Relaxed surfaces of LaBr2 (I4/mmm)

Miller indices refer to the conventional cell with roughly a = 3.8 Å, c = 12.4 Å. A slab's termination, or an adsorbate's site, needn't be the most stable one. Unless it was free, the lattice is the bulk crystal's, which may come from another functional.

A (001) slab (4 Br and 2 La atoms), relaxed in r2SCAN+rVV10:
6
Lattice="3.7159 0 0 0 3.7159 0 0 0 25.4612" pbc="T T F"
Br 0 0 7.795
La 1.858 1.858 9.544
Br 0 0 11.283
Br 1.858 1.858 14.178
La 0 0 15.917
Br 1.858 1.858 17.666
